Relaxed structures: CuGa2AsSe2

In CuGa2AsSe2, one As atom in 9 was replaced by Ge or Sn. All runs used one cell of 54 atoms, in which the atoms and the lattice relaxed.

CuGa2AsSe2 (I-4m2), relaxed in N12 (VASP):
{"group": "I-4m2", "cell": {"a": 3.955, "c": 16.907}, "sites": [["As", "2d", 0, 0.5, 0.75], ["Cu", "2a", 0, 0, 0], ["Ga", "4e", 0, 0, 0.3337], ["Se", "4f", 0, 0.5, 0.0806]]}

CuGa2AsSe2 (I-4m2), relaxed in r2SCAN+D3(BJ)-ATM (our DFT code):
{"group": "I-4m2", "cell": {"a": 3.946, "c": 16.869}, "sites": [["As", "2d", 0, 0.5, 0.75], ["Cu", "2a", 0, 0, 0], ["Ga", "4e", 0, 0, 0.3338], ["Se", "4f", 0, 0.5, 0.0803]]}

CuGa2AsSe2 (I-4m2), relaxed in HSE06 (our DFT code):
{"group": "I-4m2", "cell": {"a": 3.974, "c": 17.085}, "sites": [["As", "2d", 0, 0.5, 0.75], ["Cu", "2a", 0, 0, 0], ["Ga", "4e", 0, 0, 0.3332], ["Se", "4f", 0, 0.5, 0.0821]]}

CuGa2AsSe2 (I-4m2), relaxed in LDA (CP2K):
{"group": "I-4m2", "cell": {"a": 3.929, "c": 16.74}, "sites": [["As", "2d", 0, 0.5, 0.75], ["Cu", "2a", 0, 0, 0], ["Ga", "4e", 0, 0, 0.3343], ["Se", "4f", 0, 0.5, 0.0788]]}

Ge substituting for As in CuGa2AsSe2 (I-4m2), 1 in 9, relaxed in r2SCAN (our DFT code):
{"group": "I-4m2", "cell": {"a": 11.897, "c": 16.927}, "sites": [["As", "8g", 0.167, 0.167, 0.5], ["As", "8i", 0, 0.3327, 0.9991], ["Cu", "2c", 0, 0.5, 0.25], ["Cu", "8h", 0.1664, 0.3336, 0.75], ["Cu", "8i", 0, 0.1672, 0.2489], ["Ga", "4f", 0, 0.5, 0.5825], ["Ga", "8i", 0, 0.1624, 0.9177], ["Ga", "8i", 0, 0.1662, 0.5835], ["Ga", "16j", 0.1657, 0.3332, 0.0837], ["Ge", "2a", 0, 0, 0], ["Se", "4e", 0, 0, 0.3298], ["Se", "8i", 0, 0.3332, 0.3304], ["Se", "8i", 0, 0.3335, 0.6694], ["Se", "16j", 0.1672, 0.1677, 0.8301]]}

Ge substituting for As in CuGa2AsSe2 (I-4m2), 1 in 9, relaxed in PBEsol (our DFT code):
{"group": "I-4m2", "cell": {"a": 11.868, "c": 16.802}, "sites": [["As", "8g", 0.167, 0.167, 0.5], ["As", "8i", 0, 0.3326, 0.9989], ["Cu", "2c", 0, 0.5, 0.25], ["Cu", "8h", 0.1664, 0.3336, 0.75], ["Cu", "8i", 0, 0.1672, 0.2491], ["Ga", "4f", 0, 0.5, 0.5832], ["Ga", "8i", 0, 0.1624, 0.9169], ["Ga", "8i", 0, 0.1662, 0.5841], ["Ga", "16j", 0.1656, 0.3332, 0.0843], ["Ge", "2a", 0, 0, 0], ["Se", "4e", 0, 0, 0.3282], ["Se", "8i", 0, 0.3332, 0.3288], ["Se", "8i", 0, 0.3335, 0.6711], ["Se", "16j", 0.1671, 0.1676, 0.8285]]}

Ge substituting for As in CuGa2AsSe2 (I-4m2), 1 in 9, relaxed in N12 (VASP):
{"group": "I-4m2", "cell": {"a": 11.856, "c": 16.922}, "sites": [["As", "8g", 0.1667, 0.1667, 0.5], ["As", "8i", 0, 0.3327, 0.9989], ["Cu", "2c", 0, 0.5, 0.25], ["Cu", "8h", 0.1665, 0.3335, 0.75], ["Cu", "8i", 0, 0.1675, 0.2487], ["Ga", "4f", 0, 0.5, 0.5827], ["Ga", "8i", 0, 0.1629, 0.9172], ["Ga", "8i", 0, 0.1659, 0.5836], ["Ga", "16j", 0.1658, 0.3335, 0.0833], ["Ge", "2a", 0, 0, 0], ["Se", "4e", 0, 0, 0.3297], ["Se", "8i", 0, 0.3333, 0.3307], ["Se", "8i", 0, 0.3334, 0.6692], ["Se", "16j", 0.1675, 0.1678, 0.8304]]}

Ge substituting for As in CuGa2AsSe2 (I-4m2), 1 in 9, relaxed in LDA (CP2K):
{"group": "I-4m2", "cell": {"a": 11.79, "c": 16.723}, "sites": [["As", "8g", 0.167, 0.167, 0.5], ["As", "8i", 0, 0.3325, 0.9989], ["Cu", "2c", 0, 0.5, 0.25], ["Cu", "8h", 0.1665, 0.3335, 0.75], ["Cu", "8i", 0, 0.1671, 0.2491], ["Ga", "4f", 0, 0.5, 0.5833], ["Ga", "8i", 0, 0.1621, 0.9172], ["Ga", "8i", 0, 0.1662, 0.5841], ["Ga", "16j", 0.1656, 0.3333, 0.0842], ["Ge", "2a", 0, 0, 0], ["Se", "4e", 0, 0, 0.3282], ["Se", "8i", 0, 0.3332, 0.3288], ["Se", "8i", 0, 0.3335, 0.671], ["Se", "16j", 0.1669, 0.1675, 0.8287]]}

Sn substituting for As in CuGa2AsSe2 (I-4m2), 1 in 9, relaxed in r2SCAN (our DFT code) (doubtful):
{"group": "I-4m2", "cell": {"a": 11.942, "c": 16.971}, "sites": [["As", "8g", 0.1669, 0.1669, 0.5], ["As", "8i", 0, 0.3338, 0.9994], ["Cu", "2c", 0, 0.5, 0.25], ["Cu", "8h", 0.165, 0.335, 0.75], ["Cu", "8i", 0, 0.1674, 0.2494], ["Ga", "4f", 0, 0.5, 0.5815], ["Ga", "8i", 0, 0.1662, 0.5834], ["Ga", "8i", 0, 0.1705, 0.9124], ["Ga", "16j", 0.1661, 0.3331, 0.0836], ["Se", "4e", 0, 0, 0.3301], ["Se", "8i", 0, 0.3336, 0.3308], ["Se", "8i", 0, 0.3341, 0.6687], ["Se", "16j", 0.1687, 0.1689, 0.1717], ["Sn", "2a", 0, 0, 0]]}

Sn substituting for As in CuGa2AsSe2 (I-4m2), 1 in 9, relaxed in PBEsol (our DFT code):
{"group": "I-4m2", "cell": {"a": 11.92, "c": 16.846}, "sites": [["As", "8g", 0.1669, 0.1669, 0], ["As", "8i", 0, 0.3336, 0.4992], ["Cu", "2d", 0, 0.5, 0.75], ["Cu", "8h", 0.165, 0.335, 0.25], ["Cu", "8i", 0, 0.1675, 0.7499], ["Ga", "4f", 0, 0.5, 0.0827], ["Ga", "8i", 0, 0.1662, 0.0842], ["Ga", "8i", 0, 0.1707, 0.4112], ["Ga", "16j", 0.1661, 0.3332, 0.5843], ["Se", "4e", 0, 0, 0.1717], ["Se", "8i", 0, 0.3338, 0.8291], ["Se", "8i", 0, 0.3341, 0.1706], ["Se", "16j", 0.1682, 0.1688, 0.6734], ["Sn", "2b", 0, 0, 0.5]]}

Sn substituting for As in CuGa2AsSe2 (I-4m2), 1 in 9, relaxed in N12 (VASP):
{"group": "I-4m2", "cell": {"a": 11.897, "c": 16.99}, "sites": [["As", "8g", 0.1666, 0.1666, 0.5], ["As", "8i", 0, 0.3335, 0.9995], ["Cu", "2c", 0, 0.5, 0.25], ["Cu", "8h", 0.1648, 0.3352, 0.75], ["Cu", "8i", 0, 0.1676, 0.2493], ["Ga", "4f", 0, 0.5, 0.5816], ["Ga", "8i", 0, 0.1659, 0.5835], ["Ga", "8i", 0, 0.1712, 0.9115], ["Ga", "16j", 0.1665, 0.3334, 0.0834], ["Se", "4e", 0, 0, 0.33], ["Se", "8i", 0, 0.3336, 0.3311], ["Se", "8i", 0, 0.3341, 0.6682], ["Se", "16j", 0.1688, 0.1693, 0.1715], ["Sn", "2a", 0, 0, 0]]}

Sn substituting for As in CuGa2AsSe2 (I-4m2), 1 in 9, relaxed in r2SCAN+D3(BJ)-ATM (our DFT code):
{"group": "I-4m2", "cell": {"a": 11.89, "c": 16.914}, "sites": [["As", "8g", 0.1669, 0.1669, 0.5], ["As", "8i", 0, 0.3337, 0.9994], ["Cu", "2c", 0, 0.5, 0.25], ["Cu", "8h", 0.1648, 0.3352, 0.75], ["Cu", "8i", 0, 0.1674, 0.2495], ["Ga", "4f", 0, 0.5, 0.5815], ["Ga", "8i", 0, 0.1662, 0.5834], ["Ga", "8i", 0, 0.1705, 0.9122], ["Ga", "16j", 0.1661, 0.3331, 0.0837], ["Se", "4e", 0, 0, 0.33], ["Se", "8i", 0, 0.3336, 0.3307], ["Se", "8i", 0, 0.3341, 0.6687], ["Se", "16j", 0.1687, 0.169, 0.1719], ["Sn", "2a", 0, 0, 0]]}

Sn substituting for As in CuGa2AsSe2 (I-4m2), 1 in 9, relaxed in LDA (CP2K):
{"group": "I-4m2", "cell": {"a": 11.836, "c": 16.765}, "sites": [["As", "8g", 0.1669, 0.1669, 0.5], ["As", "8i", 0, 0.3336, 0.9992], ["Cu", "2c", 0, 0.5, 0.25], ["Cu", "8h", 0.1652, 0.3348, 0.75], ["Cu", "8i", 0, 0.1674, 0.2498], ["Ga", "4f", 0, 0.5, 0.5827], ["Ga", "8i", 0, 0.1662, 0.5842], ["Ga", "8i", 0, 0.1699, 0.912], ["Ga", "16j", 0.1661, 0.3332, 0.0842], ["Se", "4e", 0, 0, 0.3284], ["Se", "8i", 0, 0.3337, 0.3292], ["Se", "8i", 0, 0.334, 0.6705], ["Se", "16j", 0.1681, 0.1685, 0.173], ["Sn", "2a", 0, 0, 0]]}
